Relaxed structures from a DFT study of CO2 adsorbed on Mo(110), with half a layer of O in threefold hollows (2×1)

They can include metastable forms and reference structures, such as a clean host or a free molecule. Learned potentials proposed many of the starting structures, and made any amorphous part.

A slab (CMo64O10), relaxed in r2SCAN+rVV10 with the first 32 atoms held:
75
Lattice="10.8912 0 0 -3.6304 10.2683 0 0 0 25" pbc="T T F"
Mo 0.908 1.284 5
Mo 3.63 1.284 5
Mo 6.353 1.284 5
Mo 9.076 1.284 5
Mo 0 3.851 5
Mo 2.723 3.851 5
Mo 5.446 3.851 5
Mo 8.168 3.851 5
Mo -0.908 6.418 5
Mo 1.815 6.418 5
Mo 4.538 6.418 5
Mo 7.261 6.418 5
Mo -1.815 8.985 5
Mo 0.908 8.985 5
Mo 3.63 8.985 5
Mo 6.353 8.985 5
Mo 0 0 7.223
Mo 2.723 0 7.223
Mo 5.446 0 7.223
Mo 8.168 0 7.223
Mo -0.908 2.567 7.223
Mo 1.815 2.567 7.223
Mo 4.538 2.567 7.223
Mo 7.261 2.567 7.223
Mo -1.815 5.134 7.223
Mo 0.908 5.134 7.223
Mo 3.63 5.134 7.223
Mo 6.353 5.134 7.223
Mo -2.723 7.701 7.223
Mo 0 7.701 7.223
Mo 2.723 7.701 7.223
Mo 5.446 7.701 7.223
Mo 3.621 1.294 9.438
Mo 9.068 1.311 9.414
Mo 8.133 3.857 9.404
Mo 7.241 6.431 9.416
Mo 3.67 9.044 9.409
Mo 6.345 9.005 9.423
Mo 0.91 1.285 9.479
Mo 6.342 1.296 9.48
Mo -0.015 3.843 9.455
Mo 2.692 3.874 9.451
Mo 5.42 3.875 9.485
Mo -0.911 6.415 9.489
Mo 1.796 6.428 9.469
Mo 4.518 6.441 9.51
Mo -1.802 8.974 9.494
Mo 0.887 8.983 9.454
Mo 5.366 0.054 11.649
Mo 10.798 0.073 11.617
Mo 4.415 2.689 11.629
Mo 9.87 2.657 11.592
Mo 8.948 5.194 11.584
Mo 8.074 7.767 11.619
Mo 2.688 7.893 11.602
Mo 1.815 2.509 11.686
Mo 7.273 2.541 11.681
Mo 0.857 5.06 11.734
Mo 6.336 5.11 11.68
Mo 5.482 7.674 11.694
Mo -0.875 10.214 11.71
Mo 4.573 10.254 11.665
Mo 3.518 5.144 11.763
Mo 0.068 7.683 11.886
O 1.316 0.89 12.8
O 6.751 0.921 12.797
O 0.38 3.39 12.82
O 5.857 3.48 12.81
O -0.651 5.929 12.827
O 4.985 6.068 12.846
O -1.463 8.622 12.833
O 4.149 8.678 12.836
C 1.869 6.893 13.242
O 2.182 5.588 13.397
O 1.002 7.473 13.939

A slab (CMo64O10), relaxed in r2SCAN+rVV10 with the first 32 atoms held:
75
Lattice="10.8912 0 0 -3.6304 10.2683 0 0 0 25" pbc="T T F"
Mo 0.908 1.284 5
Mo 3.63 1.284 5
Mo 6.353 1.284 5
Mo 9.076 1.284 5
Mo 0 3.851 5
Mo 2.723 3.851 5
Mo 5.446 3.851 5
Mo 8.168 3.851 5
Mo -0.908 6.418 5
Mo 1.815 6.418 5
Mo 4.538 6.418 5
Mo 7.261 6.418 5
Mo -1.815 8.985 5
Mo 0.908 8.985 5
Mo 3.63 8.985 5
Mo 6.353 8.985 5
Mo 0 0 7.223
Mo 2.723 0 7.223
Mo 5.446 0 7.223
Mo 8.168 0 7.223
Mo -0.908 2.567 7.223
Mo 1.815 2.567 7.223
Mo 4.538 2.567 7.223
Mo 7.261 2.567 7.223
Mo -1.815 5.134 7.223
Mo 0.908 5.134 7.223
Mo 3.63 5.134 7.223
Mo 6.353 5.134 7.223
Mo -2.723 7.701 7.223
Mo 0 7.701 7.223
Mo 2.723 7.701 7.223
Mo 5.446 7.701 7.223
Mo 3.612 1.296 9.435
Mo 9.055 1.293 9.419
Mo -0.031 3.827 9.433
Mo 8.135 3.845 9.402
Mo 7.249 6.43 9.419
Mo 0.885 8.988 9.441
Mo 3.645 9.015 9.448
Mo 6.34 9.002 9.42
Mo 0.904 1.287 9.479
Mo 6.338 1.286 9.483
Mo 2.695 3.881 9.463
Mo 5.417 3.871 9.492
Mo -0.909 6.414 9.479
Mo 1.814 6.422 9.46
Mo 4.526 6.439 9.511
Mo -1.813 8.98 9.488
Mo 5.359 0.082 11.633
Mo 10.802 0.063 11.619
Mo 4.425 2.67 11.637
Mo 9.875 2.666 11.593
Mo 8.961 5.19 11.596
Mo 2.632 7.811 11.606
Mo 8.095 7.798 11.622
Mo 1.821 2.538 11.704
Mo 7.283 2.535 11.686
Mo 0.869 5.08 11.693
Mo 6.369 5.101 11.669
Mo 5.475 7.676 11.672
Mo -0.873 10.232 11.706
Mo 4.566 10.232 11.679
Mo 3.561 5.158 11.84
Mo 0.061 7.693 11.78
O 1.3 0.897 12.797
O 6.748 0.912 12.8
O 0.386 3.429 12.824
O 5.872 3.475 12.813
O -0.645 5.998 12.796
O -1.414 8.635 12.841
O 4.116 8.638 12.811
O 5.091 6.095 12.851
C 1.925 6.087 13.262
O 1.526 7.348 13.451
O 2.829 5.528 13.926

A slab (CMo64O10), relaxed in r2SCAN+rVV10 with the first 32 atoms held:
75
Lattice="10.8912 0 0 -3.6304 10.2683 0 0 0 25" pbc="T T F"
Mo 0.908 1.284 5
Mo 3.63 1.284 5
Mo 6.353 1.284 5
Mo 9.076 1.284 5
Mo 0 3.851 5
Mo 2.723 3.851 5
Mo 5.446 3.851 5
Mo 8.168 3.851 5
Mo -0.908 6.418 5
Mo 1.815 6.418 5
Mo 4.538 6.418 5
Mo 7.261 6.418 5
Mo -1.815 8.985 5
Mo 0.908 8.985 5
Mo 3.63 8.985 5
Mo 6.353 8.985 5
Mo 0 0 7.223
Mo 2.723 0 7.223
Mo 5.446 0 7.223
Mo 8.168 0 7.223
Mo -0.908 2.567 7.223
Mo 1.815 2.567 7.223
Mo 4.538 2.567 7.223
Mo 7.261 2.567 7.223
Mo -1.815 5.134 7.223
Mo 0.908 5.134 7.223
Mo 3.63 5.134 7.223
Mo 6.353 5.134 7.223
Mo -2.723 7.701 7.223
Mo 0 7.701 7.223
Mo 2.723 7.701 7.223
Mo 5.446 7.701 7.223
Mo 3.607 1.3 9.417
Mo 9.047 1.302 9.446
Mo 2.703 3.866 9.424
Mo 1.799 6.44 9.424
Mo 7.249 6.42 9.437
Mo -0.882 6.462 9.429
Mo 0.894 9.012 9.416
Mo 6.342 8.999 9.435
Mo 0.89 1.305 9.484
Mo 6.335 1.28 9.459
Mo -0.02 3.875 9.509
Mo 5.443 3.854 9.486
Mo 8.162 3.852 9.466
Mo 4.54 6.423 9.483
Mo -1.822 8.997 9.479
Mo 3.627 8.988 9.48
Mo 5.333 0.1 11.599
Mo 10.77 0.115 11.627
Mo 4.433 2.647 11.617
Mo 3.511 5.209 11.617
Mo 8.072 7.736 11.643
Mo 2.614 7.777 11.625
Mo 1.812 2.548 11.684
Mo 7.247 2.524 11.721
Mo 9.88 2.557 11.742
Mo 0.918 5.105 11.691
Mo 6.356 5.11 11.718
Mo 8.952 5.275 11.678
Mo 0.016 7.672 11.667
Mo 5.466 7.661 11.698
Mo -0.895 10.241 11.685
Mo 4.532 10.216 11.686
O 6.735 0.845 12.816
O 1.319 0.914 12.807
O 0.445 3.496 12.836
O 5.793 3.476 12.816
O 4.912 6.048 12.805
O -0.413 6.104 12.838
O -1.439 8.618 12.787
O 4.022 8.595 12.802
O 8.605 2.916 13.363
C 8.444 4.293 13.555
O 8.153 4.754 14.616

A slab (CMo64O10), relaxed in r2SCAN+rVV10 with the first 32 atoms held:
75
Lattice="10.8912 0 0 -3.6304 10.2683 0 0 0 25" pbc="T T F"
Mo 0.908 1.284 5
Mo 3.63 1.284 5
Mo 6.353 1.284 5
Mo 9.076 1.284 5
Mo 0 3.851 5
Mo 2.723 3.851 5
Mo 5.446 3.851 5
Mo 8.168 3.851 5
Mo -0.908 6.418 5
Mo 1.815 6.418 5
Mo 4.538 6.418 5
Mo 7.261 6.418 5
Mo -1.815 8.985 5
Mo 0.908 8.985 5
Mo 3.63 8.985 5
Mo 6.353 8.985 5
Mo 0 0 7.223
Mo 2.723 0 7.223
Mo 5.446 0 7.223
Mo 8.168 0 7.223
Mo -0.908 2.567 7.223
Mo 1.815 2.567 7.223
Mo 4.538 2.567 7.223
Mo 7.261 2.567 7.223
Mo -1.815 5.134 7.223
Mo 0.908 5.134 7.223
Mo 3.63 5.134 7.223
Mo 6.353 5.134 7.223
Mo -2.723 7.701 7.223
Mo 0 7.701 7.223
Mo 2.723 7.701 7.223
Mo 5.446 7.701 7.223
Mo 3.612 1.298 9.43
Mo 9.057 1.3 9.428
Mo 2.704 3.863 9.428
Mo 8.148 3.866 9.432
Mo 1.797 6.434 9.432
Mo 7.242 6.431 9.43
Mo 0.89 8.998 9.432
Mo 6.335 9 9.429
Mo 0.902 1.291 9.484
Mo 6.348 1.292 9.484
Mo -0.004 3.859 9.484
Mo 5.439 3.859 9.486
Mo -0.913 6.425 9.484
Mo 4.532 6.426 9.484
Mo -1.82 8.992 9.484
Mo 3.623 8.991 9.488
Mo 5.337 0.079 11.629
Mo 10.783 0.082 11.629
Mo 4.429 2.645 11.633
Mo 9.873 2.646 11.63
Mo 3.52 5.207 11.622
Mo 8.963 5.215 11.632
Mo 2.605 7.773 11.647
Mo 8.056 7.78 11.632
Mo 1.834 2.536 11.697
Mo 7.278 2.54 11.7
Mo 0.924 5.102 11.693
Mo 6.37 5.106 11.702
Mo 0.015 7.67 11.696
Mo 5.465 7.673 11.693
Mo -0.887 10.238 11.699
Mo 4.56 10.245 11.693
O 1.304 0.914 12.81
O 6.75 0.914 12.81
O 0.395 3.48 12.808
O 5.839 3.482 12.815
O -0.509 6.048 12.808
O 4.927 6.049 12.816
O -1.421 8.614 12.809
O 4.045 8.633 12.811
O 2.503 6.908 14.569
C 3.504 7.192 15.098
O 4.485 7.468 15.643

A slab (CMo64O10), relaxed in rev-vdW-DF2 with the first 32 atoms held:
75
Lattice="10.9054 0 0 -3.6351 10.2817 0 0 0 25.0325" pbc="T T F"
Mo 0.909 1.286 5.006
Mo 3.635 1.286 5.006
Mo 6.361 1.286 5.006
Mo 9.088 1.286 5.006
Mo 0 3.856 5.006
Mo 2.727 3.856 5.006
Mo 5.453 3.856 5.006
Mo 8.179 3.856 5.006
Mo -0.909 6.426 5.006
Mo 1.817 6.426 5.006
Mo 4.544 6.426 5.006
Mo 7.27 6.426 5.006
Mo -1.817 8.997 5.006
Mo 0.909 8.997 5.006
Mo 3.635 8.997 5.006
Mo 6.361 8.997 5.006
Mo 0 0 7.232
Mo 2.727 0 7.232
Mo 5.453 0 7.232
Mo 8.179 0 7.232
Mo -0.909 2.57 7.232
Mo 1.817 2.57 7.232
Mo 4.544 2.57 7.232
Mo 7.27 2.57 7.232
Mo -1.817 5.141 7.232
Mo 0.909 5.141 7.232
Mo 3.635 5.141 7.232
Mo 6.361 5.141 7.232
Mo -2.727 7.711 7.232
Mo 0 7.711 7.232
Mo 2.727 7.711 7.232
Mo 5.453 7.711 7.232
Mo 3.623 1.297 9.45
Mo 9.078 1.315 9.424
Mo 8.141 3.862 9.415
Mo 7.248 6.44 9.426
Mo 6.352 9.017 9.434
Mo 3.674 9.056 9.416
Mo 0.909 1.286 9.491
Mo 6.347 1.298 9.493
Mo -0.016 3.848 9.467
Mo 2.693 3.88 9.463
Mo 5.424 3.88 9.497
Mo -0.91 6.425 9.505
Mo 1.797 6.436 9.482
Mo 4.522 6.45 9.522
Mo -1.805 8.985 9.507
Mo 0.887 8.994 9.467
Mo 10.807 0.081 11.631
Mo 4.417 2.697 11.647
Mo 9.878 2.664 11.608
Mo 8.95 5.204 11.599
Mo 8.081 7.783 11.632
Mo 2.694 7.913 11.613
Mo 5.368 0.065 11.664
Mo 1.809 2.519 11.699
Mo 7.275 2.55 11.691
Mo 0.843 5.071 11.747
Mo 6.336 5.12 11.69
Mo 5.484 7.69 11.704
Mo -0.886 10.233 11.72
Mo 4.569 10.273 11.673
Mo 3.521 5.159 11.774
Mo 0.063 7.699 11.904
O 1.319 0.895 12.825
O 6.765 0.925 12.821
O 0.376 3.399 12.846
O 5.869 3.487 12.835
O -0.659 5.943 12.852
O 4.994 6.079 12.867
O -1.468 8.637 12.858
O 4.159 8.692 12.86
C 1.864 6.913 13.254
O 2.182 5.597 13.406
O 1.002 7.494 13.97

A slab (CMo64O10), relaxed in vdW-DF2 with the first 32 atoms held:
75
Lattice="11.1831 0 0 -3.7277 10.5435 0 0 0 25.67" pbc="T T F"
Mo 0.932 1.318 5.134
Mo 3.727 1.318 5.134
Mo 6.523 1.318 5.134
Mo 9.319 1.318 5.134
Mo 0 3.954 5.134
Mo 2.796 3.954 5.134
Mo 5.592 3.954 5.134
Mo 8.387 3.954 5.134
Mo -0.932 6.59 5.134
Mo 1.864 6.59 5.134
Mo 4.66 6.59 5.134
Mo 7.456 6.59 5.134
Mo -1.864 9.226 5.134
Mo 0.932 9.226 5.134
Mo 3.727 9.226 5.134
Mo 6.523 9.226 5.134
Mo 0 0 7.417
Mo 2.796 0 7.417
Mo 5.592 0 7.417
Mo 8.387 0 7.417
Mo -0.932 2.636 7.417
Mo 1.864 2.636 7.417
Mo 4.66 2.636 7.417
Mo 7.456 2.636 7.417
Mo -1.864 5.272 7.417
Mo 0.932 5.272 7.417
Mo 3.727 5.272 7.417
Mo 6.523 5.272 7.417
Mo -2.796 7.907 7.417
Mo 0 7.907 7.417
Mo 2.796 7.907 7.417
Mo 5.592 7.907 7.417
Mo 0.923 1.327 9.734
Mo 3.706 1.343 9.678
Mo 6.518 1.33 9.735
Mo 9.293 1.335 9.671
Mo -0.022 3.954 9.715
Mo 2.769 3.964 9.689
Mo 5.593 3.956 9.728
Mo 8.372 3.967 9.67
Mo -0.939 6.592 9.732
Mo 1.864 6.591 9.725
Mo 7.437 6.602 9.674
Mo -1.881 9.241 9.721
Mo 0.933 9.233 9.7
Mo 3.725 9.24 9.746
Mo 6.499 9.248 9.675
Mo 4.628 6.615 9.766
Mo 5.47 0.112 11.923
Mo 11.049 0.092 11.939
Mo 10.135 2.749 11.919
Mo 9.225 5.369 11.934
Mo -0.106 7.905 11.932
Mo 8.223 8.006 11.934
Mo 2.806 0.012 11.987
Mo 1.885 2.624 12.004
Mo 7.503 2.604 12
Mo 4.555 2.763 11.961
Mo 6.57 5.239 11.983
Mo 3.669 5.282 11.975
Mo 5.605 7.869 11.998
Mo 4.683 10.493 11.992
Mo 0.957 5.273 12.052
Mo 2.571 8.012 12.247
O 6.954 0.939 13.117
O 1.32 0.952 13.118
O 0.415 3.564 13.133
O 6.038 3.555 13.138
O -0.558 6.24 13.145
O 5.178 6.189 13.14
O -1.492 8.887 13.112
O 4.331 8.871 13.22
O 2.402 6.157 13.277
C 1.638 8.78 13.916
O 1.266 9.105 14.966
